Relaxed structures: Pmc21 AlInN2(110) [wurtzite (10-10)] on I4/mmm Ba2HfS4(110)

3 cells of AlInN2(110) on 2 of Ba2HfS4(110), with [1-10] along [1-10]; the film is strained by +4.9% and −2.3% in the plane and −1.2% along its normal. The learned potential PET-MAD placed the film on the substrate, for up to three pairs of terminations. DFT then relaxed up to 6 Å on each side of the interface, with the rest of the substrate held and the rest of the film rigid, and the same atoms of each slab alone.

The interface (42 Al, 28 Ba, 14 Hf, 42 In, 84 N and 56 S atoms), relaxed in r2SCAN+rVV10:
266
Lattice="6.9609 0 0 0 15.7373 0 0 0 57.6" pbc="T T F"
S 4.842 0.003 7.293
S 1.361 7.871 7.293
S 0.206 2.449 8.835
S 3.692 5.415 8.818
Hf 3.218 7.863 8.754
S 3.687 10.317 8.835
S 0.212 13.283 8.818
Hf 6.698 15.732 8.754
Ba 3.598 2.325 9.024
Ba 0.119 5.538 9.026
Ba 0.118 10.194 9.024
Ba 3.599 13.407 9.026
S 1.915 -0.001 10.345
S 5.396 7.867 10.345
S 1.929 7.857 10.74
S 5.41 15.726 10.74
Hf 6.914 7.864 12.246
Hf 3.433 15.732 12.246
Ba 0.073 2.216 12.322
S 3.504 2.57 12.305
S 0.015 5.291 12.312
Ba 3.56 5.645 12.328
Ba 3.554 10.085 12.322
S 0.023 10.439 12.305
S 3.495 13.16 12.312
Ba 0.08 13.513 12.328
S 1.74 0 14.023
S 5.221 0 14.023
S 1.74 7.869 14.023
S 5.221 7.869 14.023
Hf 0 0 15.763
Ba 3.481 2.238 15.763
S 0 2.557 15.763
S 3.481 5.312 15.763
Ba 0 5.631 15.763
Hf 3.481 7.869 15.763
Ba 0 10.107 15.763
S 3.481 10.425 15.763
S 0 13.181 15.763
Ba 3.481 13.499 15.763
S 1.74 0 17.503
S 5.221 0 17.503
S 1.74 7.869 17.503
S 5.221 7.869 17.503
Hf 3.481 0 19.243
Ba 0 2.238 19.243
S 3.481 2.557 19.243
S 0 5.312 19.243
Ba 3.481 5.631 19.243
Hf 0 7.869 19.243
Ba 3.481 10.107 19.243
S 0 10.425 19.243
S 3.481 13.181 19.243
Ba 0 13.499 19.243
S 1.74 0 20.983
S 5.221 0 20.983
S 1.74 7.869 20.983
S 5.221 7.869 20.983
Hf 0 0 22.724
Ba 3.481 2.238 22.724
S 0 2.557 22.724
S 3.481 5.312 22.724
Ba 0 5.631 22.724
Hf 3.481 7.869 22.724
Ba 0 10.107 22.724
S 3.481 10.425 22.724
S 0 13.181 22.724
Ba 3.481 13.499 22.724
S 1.74 0 24.464
S 5.221 0 24.464
S 1.74 7.869 24.464
S 5.221 7.869 24.464
Ba 0.011 2.23 26.03
Ba 0.014 13.527 26.037
S 3.503 2.538 26.121
Ba 3.54 5.663 26.109
Ba 3.515 10.087 26.099
S 6.912 10.486 26.146
S 3.506 13.229 26.133
S 6.892 5.268 26.173
Hf 3.48 0.016 26.305
Hf 6.938 7.887 26.262
S 1.958 7.85 27.597
S 1.7 0.034 28.105
S 5.344 0.034 28.096
S 5.465 7.905 28.183
Ba 3.467 2.406 29.221
Ba 3.483 13.364 29.212
S 3.429 10.432 29.274
S 3.538 5.364 29.389
Hf 3.351 7.907 29.562
Ba 6.775 5.478 29.805
Ba 6.818 10.292 29.844
S 0.54 13.326 30.315
Hf 0.004 0.051 30.351
S 0.563 2.484 30.382
S 1.223 7.821 30.772
S 4.527 0.026 31.063
In 4.268 8.531 32.321
N 0.413 15.611 32.394
N 0.439 5.09 32.616
N 0.422 10.362 32.597
Al 0.651 13.723 32.631
Al 0.615 3.287 32.677
In 4.179 3.378 32.826
N 4.293 10.949 32.841
In 4.199 13.221 32.824
N 4.328 15.614 32.805
N 4.294 5.392 32.904
Al 0.701 8.559 32.853
In 2.301 0.515 33.416
N 6.024 2.437 33.38
In 2.277 5.955 33.362
N 6.066 7.789 33.436
In 2.255 10.959 33.434
Al 5.966 0.58 33.548
N 2.249 2.673 33.514
Al 5.975 5.91 33.538
N 6.168 13.018 33.48
N 2.214 13.287 33.549
Al 6.013 11.111 33.583
N 2.362 8.116 33.656
N 6.053 0.159 35.392
Al 2.342 3.294 35.417
In 5.942 3.283 35.426
N 2.207 5.15 35.448
N 6.05 5.433 35.443
In 5.914 8.484 35.435
Al 2.345 13.76 35.426
Al 2.391 8.539 35.475
N 2.225 10.418 35.526
N 6.055 10.674 35.457
In 5.953 13.723 35.481
N 2.212 15.638 35.454
N 0.819 2.52 36.217
N 0.833 7.782 36.249
In 4.071 0.622 36.307
Al 0.711 0.657 36.332
N 3.997 2.798 36.343
Al 0.724 5.912 36.331
In 4.058 5.87 36.275
In 4.084 11.104 36.297
N 0.839 13.019 36.253
N 3.998 13.316 36.35
N 4.015 8.052 36.404
Al 0.719 11.139 36.355
N 0.774 0.179 38.196
In 0.69 3.247 38.23
Al 4.081 3.306 38.24
N 0.774 5.425 38.196
In 0.69 8.493 38.23
Al 4.081 8.552 38.24
N 0.774 10.671 38.196
In 0.69 13.739 38.23
Al 4.081 13.798 38.24
N 3.968 5.179 38.334
N 3.968 10.425 38.334
N 3.968 15.671 38.334
N 2.549 2.535 39.048
N 2.549 7.78 39.048
N 2.549 13.026 39.048
Al 2.422 0.662 39.144
Al 2.422 5.908 39.144
Al 2.422 11.154 39.144
In 5.811 0.652 39.155
N 5.722 2.832 39.19
In 5.811 5.897 39.155
N 5.722 8.077 39.19
In 5.811 11.143 39.155
N 5.722 13.323 39.19
N 2.484 0.179 41.016
N 2.484 5.425 41.016
N 2.484 10.671 41.016
In 2.399 3.247 41.051
Al 5.791 3.306 41.061
In 2.399 8.493 41.051
Al 5.791 8.552 41.061
In 2.399 13.739 41.051
Al 5.791 13.798 41.061
N 5.678 5.179 41.154
N 5.678 10.425 41.154
N 5.678 15.671 41.154
N 4.258 2.535 41.868
N 4.258 7.78 41.868
N 4.258 13.026 41.868
In 0.56 0.652 41.975
Al 4.132 0.662 41.964
N 0.471 2.832 42.01
In 0.56 5.897 41.975
Al 4.132 5.908 41.964
N 0.471 8.077 42.01
In 0.56 11.143 41.975
Al 4.132 11.154 41.964
N 0.471 13.323 42.01
N 4.194 0.179 43.836
N 4.194 5.425 43.836
N 4.194 10.671 43.836
In 4.109 3.247 43.871
Al 0.54 3.306 43.881
In 4.109 8.493 43.871
Al 0.54 8.552 43.881
In 4.109 13.739 43.871
Al 0.54 13.798 43.881
N 0.427 5.179 43.975
N 0.427 10.425 43.975
N 0.427 15.671 43.975
N 5.968 2.535 44.688
N 5.968 7.78 44.688
N 5.968 13.026 44.688
In 2.27 0.652 44.796
Al 5.842 0.662 44.785
N 2.18 2.832 44.83
In 2.27 5.897 44.796
Al 5.842 5.908 44.785
N 2.18 8.077 44.83
In 2.27 11.143 44.796
Al 5.842 11.154 44.785
N 2.18 13.323 44.83
N 5.921 0.173 46.656
In 5.838 3.23 46.72
Al 2.243 3.284 46.694
N 5.921 5.419 46.656
Al 2.243 8.53 46.694
In 5.838 8.476 46.72
N 5.921 10.665 46.656
In 5.838 13.722 46.72
Al 2.243 13.776 46.694
N 2.136 5.164 46.798
N 2.136 10.41 46.798
N 2.136 15.656 46.798
In 4.003 0.635 47.549
N 0.73 2.537 47.526
In 4.003 5.88 47.549
N 0.73 7.783 47.526
In 4.003 11.126 47.549
N 0.73 13.029 47.526
Al 0.589 0.675 47.559
N 3.88 2.811 47.601
Al 0.589 5.921 47.559
N 3.88 8.057 47.601
Al 0.589 11.166 47.559
N 3.88 13.303 47.601
N 0.659 0.132 49.448
N 0.659 5.378 49.448
N 0.659 10.623 49.448
Al 3.949 3.235 49.532
Al 3.949 8.481 49.532
Al 3.949 13.726 49.532
In 0.633 3.21 49.608
N 3.853 5.119 49.629
In 0.633 8.455 49.608
N 3.853 10.365 49.629
In 0.633 13.701 49.608
N 3.853 15.611 49.629
Al 2.303 0.761 50.048
Al 2.303 6.006 50.048
Al 2.303 11.252 50.048
N 5.619 2.754 50.228
N 5.619 8 50.228
N 5.619 13.246 50.228
In 5.7 0.697 50.271
N 2.461 2.494 50.341
In 5.7 5.942 50.271
N 2.461 7.74 50.341
In 5.7 11.188 50.271
N 2.461 12.986 50.341

The strained slab of Pmc21 AlInN2(110) [wurtzite (10-10)] alone (42 Al, 42 In and 84 N atoms), relaxed in r2SCAN+rVV10:
168
Lattice="6.9609 0 0 0 15.7373 0 0 0 30.72" pbc="T T F"
N 0.453 5.138 6.513
N 0.453 10.384 6.513
N 0.453 15.63 6.513
In 4.184 3.348 6.598
In 4.184 8.593 6.598
In 4.184 13.839 6.598
N 4.259 0.161 6.652
N 4.259 5.407 6.652
N 4.259 10.652 6.652
Al 0.619 3.408 6.818
Al 0.619 8.654 6.818
Al 0.619 13.899 6.818
N 6.027 2.518 7.248
N 6.027 7.764 7.247
N 6.027 13.01 7.248
In 2.28 0.614 7.255
Al 5.932 0.633 7.331
In 2.28 5.859 7.255
Al 5.932 5.879 7.331
In 2.28 11.105 7.255
Al 5.932 11.125 7.331
N 2.267 2.782 7.424
N 2.267 8.028 7.424
N 2.267 13.273 7.424
N 6.004 0.206 9.27
Al 2.337 3.316 9.309
In 5.885 3.279 9.318
N 2.187 5.175 9.347
N 6.004 5.452 9.27
In 5.885 8.525 9.318
Al 2.337 8.562 9.309
N 2.187 10.421 9.347
N 6.004 10.697 9.27
Al 2.337 13.808 9.309
In 5.885 13.771 9.318
N 2.187 15.666 9.347
In 4.041 0.633 10.141
N 0.79 2.55 10.07
In 4.041 5.879 10.141
N 0.79 7.796 10.07
In 4.041 11.124 10.141
N 0.79 13.042 10.07
Al 0.677 0.671 10.176
N 3.967 2.824 10.219
Al 0.677 5.917 10.176
N 3.967 8.069 10.219
Al 0.677 11.163 10.176
N 3.966 13.315 10.219
N 0.735 0.2 12.044
N 0.735 5.445 12.044
N 0.735 10.691 12.044
In 0.651 3.267 12.078
Al 4.042 3.326 12.088
In 0.651 8.513 12.078
Al 4.042 8.572 12.088
In 0.651 13.759 12.078
Al 4.042 13.818 12.088
N 3.929 5.199 12.182
N 3.929 10.445 12.182
N 3.929 15.691 12.182
N 2.51 2.555 12.896
N 2.51 7.801 12.896
N 2.51 13.046 12.896
Al 2.383 0.682 12.992
In 5.772 0.672 13.003
N 5.683 2.852 13.038
Al 2.383 5.928 12.992
In 5.772 5.917 13.003
N 5.683 8.098 13.038
Al 2.383 11.174 12.992
In 5.772 11.163 13.003
N 5.683 13.343 13.038
N 2.445 0.2 14.864
In 2.36 3.267 14.899
Al 5.752 3.326 14.909
N 2.445 5.445 14.864
In 2.36 8.513 14.899
Al 5.752 8.572 14.909
N 2.445 10.691 14.864
In 2.36 13.759 14.899
Al 5.752 13.818 14.909
N 5.639 5.199 15.002
N 5.639 10.445 15.002
N 5.639 15.691 15.002
N 4.219 2.555 15.716
N 4.219 7.801 15.716
N 4.219 13.046 15.716
In 0.521 0.672 15.823
Al 4.093 0.682 15.812
In 0.521 5.917 15.823
Al 4.093 5.928 15.812
In 0.521 11.163 15.823
Al 4.093 11.174 15.812
N 0.431 2.852 15.858
N 0.431 8.098 15.858
N 0.431 13.343 15.858
N 4.155 0.2 17.684
Al 0.501 3.326 17.729
In 4.07 3.267 17.719
N 4.155 5.445 17.684
In 4.07 8.513 17.719
Al 0.501 8.572 17.729
N 4.155 10.691 17.684
Al 0.501 13.818 17.729
In 4.07 13.759 17.719
N 0.388 5.199 17.823
N 0.388 10.445 17.823
N 0.388 15.691 17.823
N 5.929 2.555 18.536
N 5.929 7.801 18.536
N 5.929 13.046 18.536
In 2.231 0.672 18.644
Al 5.803 0.682 18.633
In 2.231 5.917 18.644
Al 5.803 5.928 18.633
In 2.231 11.163 18.644
Al 5.803 11.174 18.633
N 2.141 2.852 18.678
N 2.141 8.098 18.678
N 2.141 13.343 18.678
N 5.882 0.193 20.504
Al 2.204 3.304 20.542
N 5.882 5.439 20.504
Al 2.204 8.55 20.542
N 5.882 10.685 20.504
Al 2.204 13.796 20.542
In 5.798 3.25 20.568
N 2.097 5.184 20.646
In 5.798 8.496 20.568
N 2.097 10.43 20.646
In 5.798 13.742 20.568
N 2.097 15.676 20.646
Al 0.55 0.695 21.407
In 3.964 0.655 21.397
N 0.691 2.557 21.374
N 3.841 2.832 21.449
Al 0.55 5.941 21.407
In 3.964 5.901 21.397
N 0.691 7.803 21.374
N 3.841 8.077 21.449
In 3.964 11.146 21.397
Al 0.55 11.187 21.407
N 0.691 13.049 21.374
N 3.841 13.323 21.449
N 0.62 0.152 23.296
N 0.62 5.398 23.296
N 0.62 10.644 23.296
Al 3.91 3.255 23.38
Al 3.91 8.501 23.38
Al 3.91 13.746 23.38
In 0.594 3.23 23.456
N 3.814 5.139 23.477
In 0.594 8.476 23.456
N 3.814 10.385 23.477
In 0.594 13.721 23.456
N 3.814 15.631 23.477
Al 2.264 0.781 23.896
Al 2.264 6.027 23.896
Al 2.264 11.272 23.896
In 5.661 0.717 24.119
N 5.58 2.775 24.076
In 5.661 5.963 24.119
N 5.58 8.02 24.076
In 5.661 11.208 24.119
N 5.58 13.266 24.076
N 2.422 2.514 24.189
N 2.422 7.76 24.189
N 2.422 13.006 24.189
